Relaxed structures: amorphous SiO2/HfO2 with an oxide layer of 75% Ge and 25% W

Each slab has the added oxide between SiO2 below and HfO2 above. Learned potentials melted, quenched and relaxed it. DFT then relaxed only its middle, for up to 12 steps.

A slab (Ge6Hf24O114Si24W2), relaxed in r2SCAN:
170
Lattice="10.5 0 0 0 10.5 0 0 0 30" pbc="T T F"
O 9.397 2.346 5.41
O 0.727 4.237 5.443
O 8.346 4.826 5.417
Si 9.644 3.925 5.811
O 1.41 1.772 5.879
O 10.32 10.194 5.9
O 6.551 6.678 6.023
O 3.377 3.662 6.087
Si 10.37 1.303 6.196
Si 1.814 3.294 6.29
O 2.364 9.515 6.404
Si 7.235 5.285 6.533
O 4.699 8.564 6.629
O 6.019 4.172 6.678
O 4.219 6.012 6.948
Si 0.819 9.331 6.855
Si 5.361 7.169 7.015
Si 4.443 4.417 7.071
O 0.429 7.787 7.184
O 9.6 4.135 7.398
Si 3.451 9.07 7.533
O 9.992 1.498 7.777
O 1.483 3.366 7.888
O 7.773 5.666 8.043
O 2.749 7.837 8.37
O 0.869 9.965 8.355
Si 0.24 4.218 8.517
Si 1.226 7.245 8.532
O 5.928 7.349 8.543
O 4.053 10.207 8.536
O 4.112 3.984 8.596
O 0.948 5.666 8.628
Si 10.428 0.563 9.031
Si 7.217 6.681 9.246
O 8.38 7.728 9.625
O 0.484 7.902 9.781
O 9.326 10.12 9.799
O 10.109 3.794 9.876
O 0.693 1.394 10.166
Si 3.97 4.087 10.196
Si 4.178 9.894 10.171
Si 9.587 8.581 10.258
O 3.594 5.645 10.47
O 4.207 8.301 10.52
O 5.504 0.189 10.692
O 6.679 6.186 10.715
O 2.792 3.15 10.817
O 5.429 3.643 10.785
O 2.924 10.387 11.091
Si 3.581 7.025 11.317
Si 9.765 4.267 11.373
Ge 1.411 2.278 11.479
O 8.196 3.964 11.454
O 10.189 5.809 11.573
Si 6.666 3.589 11.848
O 2.047 7.252 11.821
O 9.927 8.388 11.845
Si 5.86 0.714 12.204
Si 0.447 7.128 12.162
O 6.795 2.03 12.277
O 0.234 3.328 12.258
Si 6.223 6.31 12.297
O 4.68 6.792 12.497
Ge 3.034 0.21 12.847
O 1.724 1.348 12.925
O 6.337 4.796 12.907
O 6.533 9.946 12.935
O 4.513 1.127 12.982
O 7.159 7.372 13.088
O 0.42 6.999 13.765
Si 6.961 8.761 13.921
O 3.077 9.485 14.057
O 8.407 9.267 14.518
O 9.978 4.768 14.858
Si 0.027 6.266 15.113
O 5.967 8.523 15.185
O 7.508 3.299 15.326
O 4.747 3.376 15.334
O 10.104 2.053 15.695
Ge 9.165 3.526 15.778
Si 6.12 3.982 15.901
Hf 3.997 9.43 15.884
O 6.339 5.579 16.033
O 1.379 6.345 16.022
O 9.459 7.122 15.951
O 4.185 0.825 16.081
Ge 8.981 8.786 16.06
O 4.053 7.138 16.171
O 9.963 9.973 16.921
Hf 3.909 2.519 17.015
O 2.91 4.44 16.951
Ge 0.109 1.179 17.133
W 2.827 6.188 17.119
Hf 6.117 7.275 17.081
O 2.536 9.166 17.225
O 9.28 4.03 17.443
O 7.876 8.591 17.399
O 5.819 3.412 17.462
O 1.768 1.377 17.613
O 5.318 9.104 17.61
O 4.485 6.19 18.449
O 9.48 1.492 18.482
O 7.02 6.262 18.655
O 2.112 6.807 18.66
O 7.05 0.63 18.835
O 4.159 0.762 18.778
O 10.307 5.841 18.825
Hf 2.386 9.915 19.022
Hf 8.779 9.854 18.99
O 3.86 3.4 19.066
Hf 5.677 4.539 19.204
Ge 5.58 9.988 19.199
O 7.609 3.813 19.329
W 9.524 4.269 19.258
O 0.388 10.192 19.338
O 0.619 3.396 19.423
O 4.181 8.946 19.869
O 6.903 8.878 19.87
O 9.295 8.131 20.028
Hf 0.204 1.55 20.31
Hf 3.632 7.044 20.304
Hf 4.035 1.966 20.428
Hf 7.402 2.003 20.407
Hf 0.508 7.004 20.36
Hf 7.527 7.081 20.386
O 1.921 8.408 20.477
O 2.188 0.97 20.704
O 5.705 3.14 20.74
O 8.924 0.448 20.834
O 9.212 2.961 20.788
O 9.074 5.63 20.85
O 5.548 6.007 20.823
O 5.583 0.57 20.857
O 2.109 5.785 20.944
O 0.331 1.708 22.505
O 3.837 1.704 22.503
O 7.337 1.706 22.503
O 0.329 6.959 22.517
O 3.836 6.956 22.515
O 7.338 6.958 22.516
O 0.339 4.433 22.71
O 3.839 4.431 22.706
O 7.34 4.431 22.708
O 0.338 9.68 22.703
O 3.838 9.677 22.7
O 7.339 9.678 22.703
Hf 2.088 0.293 22.986
Hf 5.59 0.292 22.986
Hf 9.088 0.296 22.988
Hf 2.089 5.545 23
Hf 5.591 5.544 23
Hf 9.088 5.548 23.003
Hf 0.339 2.957 24.092
Hf 3.839 2.955 24.089
Hf 7.34 2.955 24.091
Hf 0.337 8.212 24.099
Hf 3.838 8.211 24.095
Hf 7.339 8.21 24.098
O 2.088 1.662 24.457
O 5.588 1.661 24.458
O 9.087 1.663 24.463
O 2.092 4.103 24.523
O 5.589 4.102 24.521
O 9.09 4.104 24.524
O 2.086 6.916 24.47
O 5.588 6.915 24.471
O 9.086 6.916 24.478
O 2.09 9.358 24.517
O 5.587 9.358 24.518
O 9.089 9.359 24.52

A slab (Ge6Hf24O114Si24W2), relaxed in r2SCAN:
170
Lattice="10.5 0 0 0 10.5 0 0 0 30" pbc="T T F"
O 9.19 0.723 5.443
O 6.332 1.3 5.423
O 3.861 0.31 5.586
O 1.359 10.039 5.669
O 3.289 8.157 5.85
O 3.444 5.372 6.002
Si 7.74 1.018 6.197
Si 2.856 9.693 6.232
Si 10.483 0.13 6.315
Si 4.929 1.329 6.277
O 4.402 2.863 6.357
Si 3.821 6.833 6.629
O 5.456 6.79 6.646
O 7.414 4.981 6.916
O 1.947 3.514 7.002
Si 3.469 4.04 6.952
O 8.003 7.577 7.012
O 7.447 10.14 6.979
O 9.841 3.925 7.15
O 0.426 1.409 7.185
O 7.867 2.301 7.184
O 9.927 9.384 7.188
Si 6.879 6.454 7.341
Si 0.567 2.962 7.576
Si 8.284 3.799 7.611
Si 8.409 9.022 7.617
O 5.157 0.792 7.81
O 3.045 9.826 7.862
O 3.082 6.84 8.107
O 3.98 4.497 8.457
O 5.314 8.679 8.63
Si 4.472 10.071 8.636
O 6.716 6.516 8.96
O 0.556 2.949 9.194
O 8.104 3.951 9.203
O 8.279 9.181 9.209
Si 3.491 5.785 9.311
Si 6.632 8.255 9.598
O 4.093 10.421 10.146
O 2.296 5.412 10.332
O 4.664 6.189 10.352
Si 1.011 2.6 10.685
Si 7.867 3.743 10.762
O 2.547 2.113 10.968
O 6.306 4.121 10.973
O 5.998 8.942 11.017
O 0.079 1.373 11.123
O 8.129 2.244 11.338
Si 5.75 5.583 11.374
Si 4.487 9.544 11.441
O 8.807 4.869 11.457
O 0.76 3.902 11.643
O 6.963 6.644 11.59
O 9.301 7.585 11.809
O 3.58 8.227 11.81
Si 1.797 5.125 11.863
Si 9.238 1.249 11.995
O 8.889 10.171 12.05
Si 8.446 6.268 12.192
O 0.904 9.214 12.271
O 1.284 6.548 12.439
O 3.988 0.09 12.629
Ge 3.124 1.648 12.565
Si 9.797 8.928 12.576
Ge 2.118 8.053 12.738
O 5.152 5.386 12.85
O 4.458 2.691 12.962
O 2.771 4.62 13.06
O 9.585 1.684 13.51
Si 4.272 4.212 13.505
O 1.758 1.944 13.701
O 8.511 5.947 13.753
O 9.72 8.724 14.172
Si 0.288 2.376 14.318
O 10.335 3.966 14.395
O 2.456 8.014 14.504
O 4.701 4.183 15.048
O 7.467 3.921 15.185
W 9.135 5.028 15.348
O 10.353 6.37 15.65
O 1.349 10.107 15.618
O 4.315 10.206 15.673
Hf 0.28 8.375 15.758
Ge 3.504 8.667 15.823
O 0.143 2.005 15.9
Si 6.014 3.681 15.899
O 7.73 6.448 16.121
O 4.851 7.489 16.086
O 7.043 9.133 16.084
O 5.695 2.091 16.29
O 2.774 1.924 16.625
Ge 1.292 0.972 16.666
W 6.597 7.634 16.719
Ge 4.332 1.12 16.753
O 9.388 4.359 17
O 5.99 4.571 17.22
O 2.476 8.442 17.208
O 9.572 8.897 17.151
O 0.937 0.362 18.332
O 4.223 0.467 18.4
O 6.95 7.846 18.561
O 0.871 5.531 18.841
O 7.785 2.86 18.938
O 0.888 3.037 18.866
O 4.268 3.097 18.94
O 4.174 5.629 18.866
O 7.867 5.397 18.959
Hf 9.665 9.517 19.006
Hf 6.088 4.268 19.148
Hf 9.589 4.277 19.098
O 4.561 8.591 19.122
Hf 2.645 9.428 19.081
O 7.652 10.257 19.083
O 0.862 8.421 19.197
Hf 2.577 4.38 19.263
Ge 6.14 9.4 19.555
O 9.677 0.567 20.326
Hf 0.841 1.72 20.335
Hf 4.26 1.684 20.332
O 2.54 0.49 20.418
Hf 7.772 1.544 20.368
Hf 7.815 6.74 20.427
Hf 0.822 6.82 20.412
Hf 4.324 6.867 20.408
O 5.852 0.394 20.538
O 9.299 8.253 20.621
O 6.022 5.705 20.667
O 9.615 5.707 20.675
O 6.052 2.898 20.848
O 9.59 3.003 20.827
O 2.555 5.713 20.778
O 2.676 8.232 20.815
O 2.562 3.024 20.864
O 6.242 8.242 20.919
O 0.82 1.83 22.512
O 4.317 1.831 22.514
O 7.819 1.83 22.513
O 0.821 7.081 22.516
O 4.318 7.08 22.517
O 7.816 7.082 22.517
O 0.818 4.352 22.705
O 4.318 4.353 22.71
O 7.819 4.353 22.708
O 0.818 9.602 22.707
O 4.321 9.605 22.706
O 7.817 9.602 22.711
Hf 2.567 3.235 22.998
Hf 6.068 3.235 22.998
Hf 9.568 3.234 22.997
Hf 2.569 8.485 23
Hf 6.067 8.483 23.003
Hf 9.568 8.484 23.002
Hf 0.819 0.569 24.094
Hf 4.32 0.569 24.095
Hf 7.819 0.568 24.096
Hf 0.819 5.818 24.095
Hf 4.318 5.819 24.099
Hf 7.818 5.818 24.096
O 2.567 1.858 24.47
O 6.069 1.853 24.465
O 9.568 1.854 24.466
O 2.566 4.667 24.524
O 6.069 4.663 24.527
O 9.569 4.665 24.525
O 2.568 7.109 24.473
O 6.065 7.104 24.473
O 9.569 7.105 24.471
O 2.57 9.919 24.523
O 6.067 9.912 24.532
O 9.569 9.915 24.528

A slab (Ge6Hf24O114Si24W2), relaxed in r2SCAN:
170
Lattice="10.5 0 0 0 10.5 0 0 0 30" pbc="T T F"
O 3.067 4.83 5.42
O 5.625 4.54 5.54
O 4.667 7.1 5.488
O 2.52 8.545 5.615
O 5.421 1.825 5.801
O 1.335 2.779 5.829
Si 4.436 5.567 5.934
O 0.04 7.7 5.95
O 4.965 9.688 5.933
O 0.708 10.421 5.872
O 9.241 5.176 6.06
Si 4.02 8.399 6.224
O 3.071 0.876 6.321
O 7.597 3.036 6.299
Si 1.106 8.886 6.332
Si 1.522 1.25 6.435
Si 5.995 3.208 6.405
Si 2.011 4.146 6.462
Si 4.64 0.647 6.566
Si 10.241 6.297 6.728
O 1.077 5.396 6.916
Si 8.636 4.002 7.03
O 4.352 5.691 7.555
O 9.753 3.099 7.771
O 2.792 3.655 7.815
O 5.402 3.393 7.929
O 3.855 8.33 7.854
O 1.115 1.322 7.98
O 1.316 8.785 7.959
O 9.558 6.74 8.147
O 5.012 0.699 8.15
O 7.817 4.798 8.186
Si 4.153 4.334 8.414
Si 10.461 2.067 8.788
Si 2.661 8.774 8.876
Si 8.626 5.834 9.116
O 7.511 6.968 9.383
O 9.567 0.936 9.538
Si 4.189 0.784 9.578
O 3.071 10.128 9.574
O 3.261 2.051 10.015
O 0.772 2.915 9.983
O 4.07 4.824 9.959
O 2.293 7.732 10.036
O 9.011 5.121 10.532
O 6.523 8.893 10.689
O 10.474 9.088 10.661
O 5.173 0.552 10.84
Si 7.008 7.382 10.823
Si 10.115 0.156 10.877
Si 1.878 2.133 10.915
Si 1.089 7.992 11.091
O 0.333 6.604 11.233
O 1.071 0.76 11.252
O 5.858 6.368 11.267
Si 4.629 5.353 11.404
Si 5.615 9.752 11.695
Si 9.413 6.116 11.777
O 8.249 7.247 11.869
O 8.992 0.331 12.015
O 5.154 3.999 12.091
O 4.388 8.82 12.153
O 3.582 6.239 12.326
O 2.325 2.616 12.417
O 1.837 8.278 12.494
Si 3.356 7.778 12.833
O 7.27 2.144 12.908
O 6.531 10.172 12.946
Si 7.836 0.628 13.113
O 9.625 5.622 13.299
Ge 5.84 3.039 13.352
O 2.491 0.276 13.741
Si 2.92 1.849 13.748
O 4.542 1.967 13.796
O 9.326 8.394 14.446
O 3.403 8.042 14.45
O 8.443 0.367 14.582
O 6.426 4.102 14.576
Ge 9.655 6.704 14.693
Ge 2.671 9.56 15.026
O 2.346 2.517 15.136
Ge 9.779 9.977 15.34
O 5.875 6.828 15.511
O 0.152 1.162 15.553
Ge 6.742 5.358 15.721
O 8.503 5.703 15.732
O 0.503 6.383 15.749
O 1.03 9.283 15.674
O 3.781 10.304 16.087
O 3.975 5.188 16.541
W 1.191 2.176 16.615
O 5.188 2.301 16.695
O 0.131 3.567 16.966
Hf 4.476 7.211 17.02
O 9.398 9.74 17.021
O 2.679 7.953 17.216
Hf 5.239 0.305 17.34
O 6.385 4.66 17.307
Hf 10.056 5.551 17.357
O 5.868 8.778 17.356
W 4.39 3.707 17.49
O 2.71 3.112 17.624
O 9.364 7.43 17.616
Hf 0.765 8.344 17.676
O 1.338 1.06 17.99
Hf 7.832 8.811 18.056
O 7.071 0.37 18.295
O 8.662 4.742 18.601
O 0.816 6.296 18.733
O 4.805 6.426 18.827
O 4.25 0.516 18.9
O 9.482 1.665 18.902
O 7.333 7.034 19.113
O 4.918 3.839 19.198
Hf 6.633 5.077 19.346
O 0.566 9.324 19.333
Ge 9.178 3.268 19.462
Hf 0.598 0.606 20.04
O 8.177 9.332 19.958
O 7.528 3.094 20.099
O 3.231 8.571 20.09
Hf 7.645 0.902 20.19
O 0.18 3.776 20.181
Hf 0.572 5.654 20.68
Hf 4.191 7.017 20.661
Hf 4.131 10.204 20.711
Hf 7.486 7.766 21.012
O 5.622 8.512 21.001
O 2.34 0.679 21.076
O 6.098 5.991 21.135
O 5.932 0.718 21.154
O 9.446 0.805 21.201
O 2.445 6.067 21.186
O 9.316 6.45 21.175
O 0.644 4.608 22.856
O 4.141 4.606 22.857
O 7.641 4.607 22.855
O 0.643 9.858 22.854
O 4.142 9.856 22.855
O 7.643 9.857 22.852
O 0.644 1.885 23.049
O 4.144 1.884 23.049
O 7.643 1.884 23.048
O 0.644 7.134 23.049
O 7.644 7.133 23.048
O 4.143 7.133 23.052
Hf 2.393 0.771 23.339
Hf 5.893 0.771 23.338
Hf 9.394 0.772 23.337
Hf 2.392 6.02 23.341
Hf 5.893 6.02 23.34
Hf 9.394 6.021 23.34
Hf 0.644 3.356 24.438
Hf 4.144 3.356 24.44
Hf 7.643 3.356 24.439
Hf 0.644 8.608 24.439
Hf 4.144 8.606 24.439
Hf 7.644 8.607 24.436
O 9.393 4.65 24.812
O 2.39 4.651 24.815
O 5.893 4.652 24.815
O 2.391 9.901 24.813
O 5.894 9.902 24.812
O 9.392 9.9 24.81
O 2.394 2.209 24.863
O 5.893 2.211 24.863
O 9.393 2.209 24.862
O 2.393 7.46 24.865
O 5.895 7.462 24.862
O 9.393 7.46 24.864

A slab (Ge6Hf24O114Si24W2), relaxed in r2SCAN:
170
Lattice="10.5 0 0 0 10.5 0 0 0 30" pbc="T T F"
O 4.816 9.271 5.446
O 5.303 1.534 5.573
O 2.946 6.941 5.67
O 7.318 10.379 5.657
O 1.127 8.597 5.76
O 5.71 4.229 5.873
Si 5.718 0.02 6.02
O 1.994 0.681 6.09
O 0.053 6.23 6.237
O 5.503 6.865 6.154
Si 4.252 7.87 6.162
O 3.381 3.003 6.42
O 7.854 5.862 6.372
Si 1.434 7.113 6.355
O 9.991 10.393 6.364
O 0.699 2.908 6.53
Si 5.011 2.874 6.455
O 8.59 2.023 6.647
Si 1.025 9.971 6.589
Si 8.499 0.38 6.67
Si 6.28 5.552 6.661
Si 2.096 2.129 6.846
Si 9.253 5.872 7.205
Si 9.8 2.844 7.377
O 5.594 0.103 7.643
O 3.852 8.416 7.629
O 9.397 4.352 7.743
O 5.571 2.79 7.999
O 1.685 7.072 7.975
O 1.512 9.627 8.119
O 8.112 10.235 8.113
O 6.005 5.307 8.262
O 2.183 1.842 8.45
O 9.069 6.907 8.468
Si 2.499 8.381 8.511
O 10.091 1.973 8.713
Si 6.66 10.375 8.825
Si 5.738 3.947 9.138
Si 1.048 2.274 9.517
O 6.122 9.049 9.568
O 6.702 1.038 9.917
O 1.617 3.765 9.945
O 4.319 3.997 9.903
O 2.963 8.335 10.008
Si 9.075 6.91 10.133
O 6.87 3.597 10.229
O 10.4 7.74 10.659
Si 2.972 4.2 10.777
O 9.231 5.44 10.842
O 7.684 7.485 10.797
O 0.826 1.51 10.929
Si 7.233 2.172 10.915
O 2.917 5.808 11.009
Si 6.313 8.349 11.002
O 8.8 2.094 11.156
Si 3.346 7.34 11.216
O 4.96 7.503 11.43
Si 10.195 2.108 11.948
Si 0.613 7.736 12.148
O 6.501 9.482 12.15
O 3.058 3.365 12.165
O 6.507 1.918 12.347
O 0.022 3.651 12.309
Si 9.788 5.086 12.337
O 2.243 7.909 12.289
O 0.29 6.283 12.791
O 10.384 8.971 12.912
Ge 6.164 0.403 13.129
O 10.094 1.21 13.271
O 2.153 0.501 13.508
O 8.664 4.992 13.492
O 4.462 0.7 13.55
Ge 0.531 10.288 13.838
Hf 3.238 2.531 13.94
O 4.743 8.76 14.52
O 4.646 3.728 14.629
O 7.729 7.182 14.629
O 6.979 10.492 14.588
W 3.356 9.896 14.737
O 1.788 9.022 14.751
O 1.498 2.836 14.877
Si 8.304 5.698 14.911
O 10.197 0.109 15.441
Hf 6.746 8.68 15.367
O 7.104 4.781 15.523
Si 5.461 4.63 15.738
O 3.338 0.978 15.773
O 9.695 5.824 15.834
O 4.89 6.157 15.833
Hf 0.198 2.162 16.134
O 8.689 2.378 16.63
O 2.213 6.384 16.619
O 8.294 9.16 16.657
O 3.408 9.293 16.691
Ge 0.509 6.532 16.811
Ge 9.984 9.697 16.998
O 5.219 3.848 17.131
O 0.376 8.243 17.188
O 5.899 8.547 17.185
O 1.056 0.707 17.348
Hf 4.08 7.265 17.284
Ge 2.835 0.342 17.495
O 0.727 3.517 17.513
Ge 7.905 2.334 18.162
O 3.505 1.728 18.345
O 6.895 0.834 18.483
O 0.091 5.794 18.456
O 5.563 6.135 18.503
Hf 7.311 9.253 18.555
O 9.441 10.232 18.626
O 2.856 4.56 18.912
Hf 4.934 4.237 19.046
W 1.175 4.197 19.14
O 3.263 7.349 19.12
O 2.74 10.018 19.132
O 6.765 3.201 19.247
O 9.27 2.512 19.279
O 8.322 7.651 19.272
O 6.023 8.628 19.927
O 1.227 2.601 20.044
Hf 9.903 0.945 20.247
Hf 9.79 6.675 20.226
Hf 2.949 1.339 20.254
Hf 6.424 6.729 20.266
Hf 6.136 1.458 20.395
O 0.708 8.035 20.426
Hf 2.54 8.494 20.425
O 4.541 2.711 20.454
O 0.756 5.165 20.706
O 4.611 0.206 20.833
O 8.042 0.376 20.813
O 4.945 5.408 20.809
O 8.117 5.623 20.832
O 1.206 0.18 20.878
O 2.863 1.485 22.439
O 6.358 1.481 22.44
O 9.863 1.48 22.445
O 2.865 6.735 22.446
O 6.36 6.731 22.449
O 9.86 6.731 22.449
O 2.857 4.208 22.641
O 6.359 4.207 22.64
O 9.863 4.204 22.64
O 2.859 9.459 22.644
O 6.361 9.454 22.639
O 9.86 9.455 22.636
Hf 1.109 0.071 22.925
Hf 4.612 0.069 22.927
Hf 8.11 0.07 22.926
Hf 1.11 5.319 22.933
Hf 4.609 5.321 22.934
Hf 8.112 5.321 22.931
Hf 2.86 2.732 24.026
Hf 6.358 2.733 24.024
Hf 9.861 2.734 24.027
Hf 2.86 7.985 24.03
Hf 6.361 7.983 24.031
Hf 9.861 7.987 24.028
O 1.118 1.439 24.399
O 4.612 1.439 24.398
O 8.103 1.442 24.396
O 1.116 6.691 24.403
O 4.611 6.688 24.408
O 8.112 6.691 24.404
O 1.108 3.879 24.459
O 4.606 3.879 24.454
O 8.112 3.881 24.451
O 1.106 9.132 24.453
O 4.612 9.128 24.452
O 8.111 9.132 24.452

A slab (Ge6Hf24O114Si24W2), relaxed in r2SCAN:
170
Lattice="10.5 0 0 0 10.5 0 0 0 30" pbc="T T F"
O 3.835 1.949 5.486
O 5.42 7.312 5.485
O 7.179 9.641 5.646
O 4.566 9.791 5.568
O 4.214 4.76 5.733
O 2.009 0.063 5.919
O 2.869 7.014 6.024
O 0.617 8.298 5.976
O 9.753 10.49 5.978
Si 3.579 0.453 6.129
O 0.619 5.64 6.112
Si 5.799 8.831 6.051
Si 4.319 6.324 6.228
O 7.817 1.751 6.335
Si 3.627 3.347 6.332
Si 8.202 0.136 6.458
O 2.006 3.444 6.51
Si 0.658 9.84 6.474
O 9.778 3.491 6.62
Si 1.352 7.005 6.572
Si 0.667 4.243 6.942
Si 8.435 2.931 7.32
O 5.976 8.555 7.644
O 3.978 0.544 7.707
O 4.425 3.103 7.728
O 7.401 4.099 7.843
O 4.625 6.351 7.831
O 0.725 9.852 8.083
O 8.092 10.269 8.053
O 1.272 7.04 8.206
O 0.771 4.534 8.541
Si 4.677 1.736 8.566
O 8.822 2.155 8.687
Si 5.634 7.336 8.657
O 6.238 1.427 8.89
Si 1.098 8.524 9.011
Si 7.788 0.97 9.101
O 6.863 6.361 9.107
Si 7.051 4.749 9.311
O 2.494 8.91 9.731
Si 1.635 4.979 9.898
O 4.784 7.789 9.945
O 3.828 1.617 9.951
O 5.685 4.157 9.971
O 3.01 4.144 10.114
O 0.025 8.223 10.154
O 8.301 4.361 10.268
O 2.289 6.438 10.319
Si 3.269 7.703 10.503
O 8.004 0.761 10.663
Si 4.412 4.32 10.986
O 0.459 4.741 10.971
Si 9.394 4.881 11.34
O 8.995 6.45 11.424
Si 3.534 1.714 11.536
Si 9.756 7.855 11.512
O 8.682 9.028 11.653
O 4.576 5.697 11.794
Si 8.57 0.095 11.997
O 1.956 1.763 12.013
O 4.322 3.053 12.02
O 3.311 8.044 12.114
O 4.176 0.385 12.241
O 10.007 0.703 12.43
O 6.212 8.175 12.538
O 9.329 4.098 12.75
O 0.13 7.77 12.886
Si 0.975 0.993 13.081
Ge 3.366 9.593 13.072
O 7.411 0.132 13.164
Hf 4.815 6.902 13.392
O 1.727 10.059 13.379
O 6.989 4.175 13.922
W 6.895 9.009 14.024
O 4.387 8.835 14.241
Ge 8.67 4.572 14.288
O 8.676 8.726 14.344
Si 9.922 7.641 14.354
O 0.753 1.745 14.497
O 9.149 6.251 14.549
O 4.482 5.355 14.591
O 6.466 7.174 14.72
Ge 5.726 4.299 15.15
O 0.421 8.064 15.505
O 9.37 3.932 15.715
O 6.51 9.563 15.686
O 4.992 2.818 15.786
Si 0.611 1.292 16.082
O 7.211 1.4 16.213
O 1.723 0.127 16.313
O 9.723 0.508 16.386
O 6.689 4.875 16.479
Ge 1.31 8.978 16.723
Hf 6.736 6.808 16.787
O 2.768 8.124 16.847
O 8.349 8.065 17.019
W 5.731 1.756 17.134
O 0.862 2.568 17.083
Hf 8.097 10.13 17.069
O 4.205 0.844 17.521
O 5.076 7.235 17.5
Hf 10.024 3.972 17.566
O 6.462 0.146 18.213
O 8.733 2.691 18.234
O 0.411 8.9 18.262
O 6.098 2.862 18.48
O 10.175 5.909 18.497
Hf 3.543 7.718 18.623
O 2.468 6.093 18.737
O 7.349 6.367 18.81
Hf 9.071 7.601 18.974
O 2.867 9.731 19.019
O 8.446 9.583 19.057
Ge 3.744 0.757 19.334
O 3.479 2.549 19.389
O 0.081 3.768 19.75
O 5.283 8.063 19.998
O 0.127 1.063 20.1
Hf 9.031 2.384 20.098
Hf 1.173 6.066 20.142
Hf 6.688 9.817 20.127
O 5.288 5.102 20.248
Hf 1.096 9.546 20.183
O 5.192 0.804 20.341
Hf 1.665 2.634 20.29
Ge 6.286 6.588 20.276
Hf 5.718 3.2 20.418
O 10.402 7.814 20.473
O 7.652 3.872 20.686
O 2.38 7.837 20.653
O 2.479 0.754 20.803
O 7.754 0.959 20.789
O 7.659 7.806 20.752
O 2.322 4.438 20.851
O 1.21 2.611 22.38
O 6.455 2.627 22.379
O 1.214 6.114 22.381
O 6.459 6.117 22.379
O 1.207 9.62 22.375
O 6.457 9.614 22.372
O 3.734 2.621 22.578
O 8.984 2.62 22.573
O 3.737 6.118 22.575
O 8.989 6.115 22.568
O 3.734 9.619 22.567
O 8.981 9.616 22.578
Hf 2.619 0.868 22.861
Hf 7.871 0.869 22.86
Hf 2.621 4.369 22.866
Hf 7.868 4.369 22.864
Hf 2.621 7.869 22.858
Hf 7.87 7.864 22.86
Hf 5.205 2.62 23.965
Hf 10.455 2.616 23.962
Hf 5.206 6.119 23.964
Hf 10.454 6.114 23.962
Hf 5.205 9.618 23.955
Hf 10.457 9.615 23.96
O 1.248 0.864 24.334
O 6.497 0.87 24.327
O 1.248 4.364 24.336
O 6.499 4.371 24.338
O 1.248 7.871 24.328
O 6.499 7.869 24.331
O 4.058 0.867 24.386
O 9.308 0.869 24.388
O 4.057 4.372 24.395
O 9.307 4.369 24.39
O 4.058 7.872 24.385
O 9.308 7.861 24.388
